Relaxed crystal structures

K2Mg3Ge5O14 (P-1), no spin, relaxed in r2SCAN+U:
{"group": "P-1", "cell": {"a": 5.922, "b": 6.961, "c": 7.69, "alpha": 87.53, "beta": 78.26, "gamma": 87.91}, "sites": [["K", "2i", 0.2831, 0.4867, 0.8377], ["Mg", "1a", 0, 0, 0], ["Mg", "2i", 0.3308, -0.0019, 0.6636], ["Ge", "1d", 0.5, 0, 0], ["Ge", "2i", 0.1753, 0.7484, 0.3203], ["Ge", "2i", 0.1906, 0.2525, 0.3198], ["O", "2i", 0.0527, 0.1629, 0.7667], ["O", "2i", 0.1055, 0.7802, 0.5597], ["O", "2i", 0.2229, 0.1693, 0.1049], ["O", "2i", 0.2146, 0.5022, 0.2739], ["O", "2i", 0.3061, 0.8682, 0.9047], ["O", "2i", 0.3859, 0.1667, 0.4423], ["O", "2i", 0.4449, 0.8386, 0.2252]]}
